Relaxed structures: Pm-3m SrZrO3(110) on P42/mnm MgF2(110)

3 cells of SrZrO3(110) on 4 of MgF2(110), with [1-10] along [001]; the film is strained by +4.5% and +3.4% in the plane and −2.5% along its normal. The learned potential PET-MAD placed the film on the substrate, for up to three pairs of terminations. DFT then relaxed up to 6 Å on each side of the interface, with the rest of the substrate held and the rest of the film rigid, and the same atoms of each slab alone.

The interface (96 F, 48 Mg, 63 O, 21 Sr and 21 Zr atoms), relaxed in r2SCAN+rVV10:
249
Lattice="6.0533 0 0 0 12.9721 0 0 0 51.84" pbc="T T F"
F 3.024 0.006 6.559
F 6.051 0.006 6.559
F 3.024 6.492 6.559
F 6.051 6.492 6.559
Mg 1.512 0.001 7.71
Mg 4.538 0.001 7.71
F 1.515 4.469 7.746
F 4.542 4.469 7.746
Mg 1.512 6.487 7.71
Mg 4.538 6.487 7.71
F 1.515 10.955 7.746
F 4.542 10.955 7.746
F 1.515 2.018 7.757
F 4.542 2.018 7.757
F 1.515 8.504 7.757
F 4.542 8.504 7.757
Mg 0.002 3.244 7.965
Mg 3.028 3.244 7.965
Mg 0.002 9.73 7.965
Mg 3.028 9.73 7.965
F 3.025 6.482 9.116
F 6.051 6.482 9.116
F 3.025 12.968 9.116
F 6.051 12.968 9.116
F 0 3.248 9.872
F 3.027 3.248 9.872
F 0 9.734 9.872
F 3.027 9.734 9.872
Mg 0 0 11.088
Mg 3.027 0 11.088
F 1.514 1.288 11.121
F 4.54 1.288 11.121
F 1.514 5.201 11.127
F 4.541 5.201 11.127
Mg 0 6.486 11.088
Mg 3.027 6.486 11.088
F 1.514 7.774 11.121
F 4.54 7.774 11.121
F 1.514 11.687 11.127
F 4.541 11.687 11.127
Mg 1.513 3.245 11.169
Mg 4.54 3.245 11.169
Mg 1.513 9.731 11.169
Mg 4.54 9.731 11.169
F 0 3.243 12.419
F 3.027 3.243 12.419
F 0 9.729 12.419
F 3.027 9.729 12.419
F 0 0 13.103
F 3.027 0 13.103
F 0 6.486 13.103
F 3.027 6.486 13.103
Mg 1.513 0 14.383
Mg 4.54 0 14.383
F 1.513 1.963 14.383
F 4.54 1.963 14.383
Mg 0 3.243 14.383
Mg 3.027 3.243 14.383
F 1.513 4.523 14.383
F 4.54 4.523 14.383
Mg 1.513 6.486 14.383
Mg 4.54 6.486 14.383
F 1.513 8.45 14.383
F 4.54 8.45 14.383
Mg 0 9.729 14.383
Mg 3.027 9.729 14.383
F 1.513 11.009 14.383
F 4.54 11.009 14.383
F 0 0 15.662
F 3.027 0 15.662
F 0 6.486 15.662
F 3.027 6.486 15.662
F 0 3.243 16.346
F 3.027 3.243 16.346
F 0 9.729 16.346
F 3.027 9.729 16.346
Mg 0 0 17.626
Mg 3.027 0 17.626
F 1.513 1.28 17.626
F 4.54 1.28 17.626
Mg 1.513 3.243 17.626
Mg 4.54 3.243 17.626
F 1.513 5.206 17.626
F 4.54 5.206 17.626
Mg 0 6.486 17.626
Mg 3.027 6.486 17.626
F 1.513 7.766 17.626
F 4.54 7.766 17.626
Mg 1.513 9.729 17.626
Mg 4.54 9.729 17.626
F 1.513 11.693 17.626
F 4.54 11.693 17.626
F 0 3.243 18.905
F 3.027 3.243 18.905
F 0 9.729 18.905
F 3.027 9.729 18.905
F 0 0 19.589
F 3.027 0 19.589
F 0 6.486 19.589
F 3.027 6.486 19.589
Mg 0.013 9.733 20.841
Mg 3.02 9.735 20.844
F 1.515 11.034 20.813
Mg 1.536 0.012 20.862
Mg 4.515 -0.001 20.864
F 1.515 1.973 20.926
F 4.526 1.961 20.905
Mg 3.028 3.246 20.931
Mg 6.04 3.24 20.947
F 1.509 4.502 20.933
F 4.535 4.51 20.902
Mg 1.528 6.474 20.891
Mg 4.531 6.484 20.881
F 1.518 8.44 20.858
F 4.542 8.455 20.887
F 4.544 11.02 20.851
F 6.052 0.079 22.085
F 6.05 6.399 22.125
F 3.021 0.031 22.245
F 3.041 6.427 22.19
F 0.063 9.818 22.769
F 2.985 9.865 22.761
F 3.056 3.204 22.974
F 5.977 3.193 23.009
Mg 6.05 0.07 23.948
F 1.509 7.833 23.926
F 4.585 7.815 23.867
Mg 4.562 9.773 23.936
Mg 0.022 6.545 24.049
F 4.619 11.752 24.008
Mg 1.519 9.751 24.136
Mg 1.527 3.284 24.243
F 1.526 5.256 24.178
Mg 3.04 6.617 24.247
F 1.374 11.72 24.212
F 1.486 1.264 24.256
Mg 4.424 3.252 24.423
F 4.556 5.243 24.424
Mg 3.009 12.875 24.352
F 4.612 1.238 24.587
F 3.137 9.743 25.231
F 5.97 9.779 25.351
F 0.014 3.317 25.636
O 2.866 3.205 25.82
F 0.088 6.877 25.94
O 3.1 7.037 26.184
O 3.049 12.372 26.249
Sr 4.679 5.381 27.295
Sr 4.472 9.472 27.306
Zr 1.538 3.131 27.396
Zr 1.627 7.39 27.409
Sr 4.589 0.972 27.471
Zr 1.626 11.807 27.462
O 1.106 0.968 27.578
O 1.737 9.605 27.649
O 1.407 5.192 27.771
O 5.621 11.656 28.302
O 5.659 3.164 28.382
O 5.733 7.518 28.453
O 2.849 2.911 28.873
O 2.83 7.361 28.994
O 2.743 11.934 29.035
Zr 4.636 3.117 30.122
Zr 4.631 7.426 30.14
Zr 4.634 11.745 30.125
O 4.634 0.934 30.174
Sr 1.756 0.985 30.236
Sr 1.851 5.285 30.23
O 4.511 5.259 30.176
Sr 1.846 9.55 30.205
O 4.457 9.603 30.174
O 0.073 3.105 31.559
O 3.1 3.105 31.559
O 0.073 7.429 31.559
O 3.1 7.429 31.559
O 0.073 11.753 31.559
O 3.1 11.753 31.559
O 1.587 0.943 32.985
Sr 4.613 0.943 32.985
Zr 1.587 3.105 32.985
O 1.587 5.267 32.985
Sr 4.613 5.267 32.985
Zr 1.587 7.429 32.985
O 1.587 9.591 32.985
Sr 4.613 9.591 32.985
Zr 1.587 11.753 32.985
O 0.073 3.105 34.411
O 3.1 3.105 34.411
O 0.073 7.429 34.411
O 3.1 7.429 34.411
O 0.073 11.753 34.411
O 3.1 11.753 34.411
Sr 1.587 0.943 35.838
O 4.613 0.943 35.838
Zr 4.613 3.105 35.838
Sr 1.587 5.267 35.838
O 4.613 5.267 35.838
Zr 4.613 7.429 35.838
Sr 1.587 9.591 35.838
O 4.613 9.591 35.838
Zr 4.613 11.753 35.838
O 0.073 3.105 37.264
O 3.1 3.105 37.264
O 0.073 7.429 37.264
O 3.1 7.429 37.264
O 0.073 11.753 37.264
O 3.1 11.753 37.264
O 1.587 0.943 38.69
Sr 4.613 0.943 38.69
Zr 1.587 3.105 38.69
O 1.587 5.267 38.69
Sr 4.613 5.267 38.69
Zr 1.587 7.429 38.69
O 1.587 9.591 38.69
Sr 4.613 9.591 38.69
Zr 1.587 11.753 38.69
O 0.073 3.105 40.117
O 3.1 3.105 40.117
O 0.073 7.429 40.117
O 3.1 7.429 40.117
O 0.073 11.753 40.117
O 3.1 11.753 40.117
Sr 1.809 0.943 41.438
Sr 1.809 5.267 41.438
Sr 1.809 9.591 41.438
O 4.495 0.944 41.55
O 4.495 5.268 41.55
O 4.495 9.592 41.55
Zr 4.634 3.108 41.578
Zr 4.634 7.432 41.578
Zr 4.634 11.756 41.578
O 2.686 3.104 42.589
O 2.686 7.428 42.589
O 2.686 11.752 42.589
O 5.645 3.105 43.336
O 5.645 7.429 43.336
O 5.645 11.753 43.336
O 1.397 0.943 44.225
O 1.397 5.267 44.225
O 1.397 9.591 44.225
Zr 1.718 3.105 44.274
Zr 1.718 7.429 44.274
Zr 1.718 11.753 44.274
Sr 4.555 0.949 44.377
Sr 4.555 5.273 44.377
Sr 4.555 9.597 44.377
O 3.339 3.103 45.29
O 3.339 7.427 45.29
O 3.339 11.751 45.29

The strained slab of Pm-3m SrZrO3(110) alone (63 O, 21 Sr and 21 Zr atoms), relaxed in r2SCAN+rVV10:
105
Lattice="6.0533 0 0 0 12.9721 0 0 0 32" pbc="T T F"
O 3.171 3.087 6.541
O 3.132 7.448 6.511
O 3.17 11.808 6.54
Sr 4.224 5.282 7.445
Sr 4.223 9.614 7.444
Sr 4.463 0.961 7.503
O 1.25 0.962 7.72
Zr 1.615 3.093 7.652
Zr 1.609 7.447 7.673
Zr 1.615 11.802 7.653
O 1.552 5.271 7.819
O 1.551 9.625 7.821
O 5.561 3.181 8.483
O 5.57 7.447 8.466
O 5.561 11.714 8.483
O 2.685 3.026 9.28
O 2.7 7.447 9.284
O 2.685 11.87 9.281
O 4.563 0.961 10.325
Zr 4.624 3.125 10.287
O 4.467 5.285 10.332
Zr 4.62 7.447 10.284
O 4.467 9.61 10.332
Zr 4.624 11.77 10.287
Sr 1.782 0.962 10.476
Sr 1.825 5.272 10.453
Sr 1.825 9.624 10.453
O 0.07 3.123 11.747
O 3.096 3.123 11.747
O 0.07 7.447 11.747
O 3.096 7.447 11.747
O 0.07 11.771 11.747
O 3.096 11.771 11.747
O 1.583 0.961 13.174
Sr 4.61 0.961 13.174
Zr 1.583 3.123 13.174
O 1.583 5.285 13.174
Sr 4.61 5.285 13.174
Zr 1.583 7.447 13.174
O 1.583 9.609 13.174
Sr 4.61 9.609 13.174
Zr 1.583 11.771 13.174
O 0.07 3.123 14.6
O 3.096 3.123 14.6
O 0.07 7.447 14.6
O 3.096 7.447 14.6
O 0.07 11.771 14.6
O 3.096 11.771 14.6
Sr 1.583 0.961 16.026
O 4.61 0.961 16.026
Zr 4.61 3.123 16.026
Sr 1.583 5.285 16.026
O 4.61 5.285 16.026
Zr 4.61 7.447 16.026
Sr 1.583 9.609 16.026
O 4.61 9.609 16.026
Zr 4.61 11.771 16.026
O 0.07 3.123 17.453
O 3.096 3.123 17.453
O 0.07 7.447 17.453
O 3.096 7.447 17.453
O 0.07 11.771 17.453
O 3.096 11.771 17.453
O 1.583 0.961 18.879
Sr 4.61 0.961 18.879
Zr 1.583 3.123 18.879
O 1.583 5.285 18.879
Sr 4.61 5.285 18.879
Zr 1.583 7.447 18.879
O 1.583 9.609 18.879
Sr 4.61 9.609 18.879
Zr 1.583 11.771 18.879
O 0.07 3.123 20.305
O 3.096 3.123 20.305
O 0.07 7.447 20.305
O 3.096 7.447 20.305
O 0.07 11.771 20.305
O 3.096 11.771 20.305
Sr 1.805 0.961 21.627
Sr 1.805 5.285 21.627
Sr 1.805 9.609 21.627
O 4.491 0.962 21.738
O 4.491 5.286 21.738
O 4.491 9.61 21.738
Zr 4.63 3.126 21.766
Zr 4.63 7.45 21.766
Zr 4.63 11.774 21.766
O 2.682 3.122 22.778
O 2.682 7.446 22.778
O 2.682 11.77 22.778
O 5.641 3.123 23.524
O 5.641 7.447 23.524
O 5.641 11.771 23.524
O 1.393 0.961 24.414
O 1.393 5.285 24.414
O 1.393 9.609 24.414
Zr 1.714 3.123 24.463
Zr 1.714 7.447 24.463
Zr 1.714 11.771 24.463
Sr 4.551 0.967 24.566
Sr 4.551 5.291 24.566
Sr 4.551 9.615 24.566
O 3.335 3.121 25.479
O 3.335 7.445 25.479
O 3.335 11.769 25.479
